Relaxed point defects in BGaAs2 (I-42d)

Each is one defect in a periodic cell, named by the atoms that it adds and removes. Nearby atoms may have rearranged, and its site needn't be the most stable one. Unless it was free, the lattice is the bulk crystal's, which may come from another functional.

One interstitial H atom (As24B12Ga12H, charge +1), loosely relaxed in r2SCAN:
49
Lattice="-7.9046 2.6349 -5.1052 -2.6349 7.9046 5.1052 2.6349 7.9046 -5.1052" pbc="T T T"
H -4.859 12.284 -8.012
B -5.277 7.938 -7.667
B -5.404 13.367 -7.467
As -6.607 6.891 -6.401
As -3.969 8.99 -6.379
As -6.649 12.16 -6.306
Ga -5.199 5.371 -5.19
B -2.641 7.941 -5.12
Ga -0.002 10.524 -5.109
Ga -5.272 10.572 -5.087
B -2.64 13.168 -5.109
Ga -5.282 15.824 -5.062
As -6.611 3.718 -4.128
As -3.67 6.621 -3.824
As 1.59 6.614 -3.828
As -6.859 9.234 -3.838
As -1.597 9.243 -3.819
As -3.682 11.874 -3.817
As -6.884 14.507 -3.806
B -2.635 5.283 -2.567
Ga -5.272 7.935 -2.557
Ga -0.004 7.936 -2.552
B -7.907 10.542 -2.576
B -2.643 10.554 -2.552
Ga -0.029 13.138 -2.579
Ga -5.27 13.199 -2.551
Ga -5.178 2.57 -2.538
As -1.318 1.043 -1.298
As -3.95 4.235 -1.287
As -1.32 6.334 -1.278
As -9.201 9.431 -1.341
As -3.948 9.499 -1.275
As -6.577 11.577 -1.291
As -1.345 11.607 -1.255
As -3.956 14.78 -1.275
As -6.57 6.365 -1.233
B -0.003 5.292 -0.01
Ga -2.637 7.911 0.004
B -5.265 10.546 -0.013
B -0.058 10.572 0.035
Ga -2.65 13.203 0.014
As -1.047 3.958 1.259
As -4.219 6.574 1.269
As -6.267 9.198 1.265
As -1.069 9.231 1.297
As -4.235 11.871 1.275
B -5.253 7.883 2.536
Ga -2.651 10.558 2.55
B -2.654 7.829 5.004

One interstitial H atom (As24B12Ga12H, charge -1), loosely relaxed in r2SCAN:
49
Lattice="-7.9046 2.6349 -5.1052 -2.6349 7.9046 5.1052 2.6349 7.9046 -5.1052" pbc="T T T"
B -5.25 7.868 -7.671
B -5.71 13.773 -7.163
H -6.377 14.544 -6.505
As -6.547 6.808 -6.38
As -3.913 8.938 -6.42
As -6.614 12.117 -6.334
B -7.877 7.889 -5.153
Ga -5.28 5.159 -5.071
B -2.619 7.875 -5.145
Ga -5.231 10.52 -5.144
As -6.926 3.885 -3.865
As 1.638 6.548 -3.867
As -3.67 6.554 -3.863
As -6.83 9.206 -3.863
As -1.572 9.193 -3.85
As -3.652 11.836 -3.848
As -6.856 14.454 -3.829
Ga -5.282 2.667 -2.643
B -2.613 5.256 -2.581
Ga -5.247 7.884 -2.585
Ga 0.058 7.9 -2.6
B -7.878 10.505 -2.581
B -2.612 10.516 -2.578
Ga -5.257 13.144 -2.571
As -3.923 4.187 -1.301
As -1.275 6.314 -1.313
As -9.171 9.406 -1.341
As -3.92 9.458 -1.305
As -6.551 11.551 -1.297
As -1.297 11.566 -1.294
As -3.928 14.73 -1.3
As -6.511 6.352 -1.224
B -10.446 10.443 -0.08
Ga -2.602 2.58 -0.032
B -5.224 5.233 -0.023
Ga -7.846 7.908 0.05
Ga -2.613 7.876 -0.016
B -5.236 10.508 -0.03
B -0.046 10.479 0.031
Ga -2.608 13.145 -0.012
As -1.066 3.968 1.203
As -4.231 6.586 1.25
As -6.276 9.245 1.299
As -1.074 9.194 1.308
As -4.201 11.833 1.263
Ga -2.644 5.263 2.468
B -5.255 7.894 2.523
Ga -2.646 10.515 2.58
As -3.917 8.876 3.828

One interstitial H atom (As24B12Ga12H, atomic moments summing to 0.6 μB), loosely relaxed in r2SCAN:
49
Lattice="-7.9046 2.6349 -5.1052 -2.6349 7.9046 5.1052 2.6349 7.9046 -5.1052" pbc="T T T"
B -5.279 7.93 -7.657
B -5.448 13.397 -7.43
As -6.599 6.875 -6.383
As -3.965 8.991 -6.374
As -6.668 12.196 -6.282
Ga -5.195 5.31 -5.198
B -2.647 7.931 -5.116
Ga 0.006 10.526 -5.101
Ga -5.279 10.588 -5.097
Ga -5.269 15.841 -5.051
As -6.547 3.649 -4.167
As -3.682 6.606 -3.833
As 1.602 6.613 -3.827
As -6.86 9.238 -3.846
As -1.597 9.238 -3.82
As -3.664 11.875 -3.835
As -6.886 14.511 -3.802
H -7.532 4.56 -2.935
B -2.636 5.284 -2.572
Ga -5.286 7.92 -2.556
B -7.91 10.532 -2.574
B -2.641 10.554 -2.553
Ga -0.028 13.133 -2.615
Ga -5.26 13.185 -2.576
Ga -5.19 2.585 -2.539
Ga 0.018 7.956 -2.549
As -9.211 9.396 -1.363
As -1.319 1.017 -1.271
As -3.945 4.237 -1.286
As -1.308 6.337 -1.288
As -3.948 9.489 -1.282
As -6.548 11.576 -1.324
As -1.341 11.613 -1.257
As -3.96 14.771 -1.28
As -6.594 6.386 -1.212
B -5.269 5.277 -0.018
B -0.008 5.285 -0.009
Ga -2.634 7.906 0.003
B -5.262 10.539 -0.015
Ga -2.644 13.204 0.018
B -0.08 10.561 0.059
As -1.059 3.964 1.266
As -4.225 6.577 1.267
As -6.265 9.209 1.295
As -1.09 9.231 1.32
As -4.231 11.867 1.277
B -5.248 7.878 2.535
Ga -2.669 10.546 2.585
B -2.613 7.794 4.984
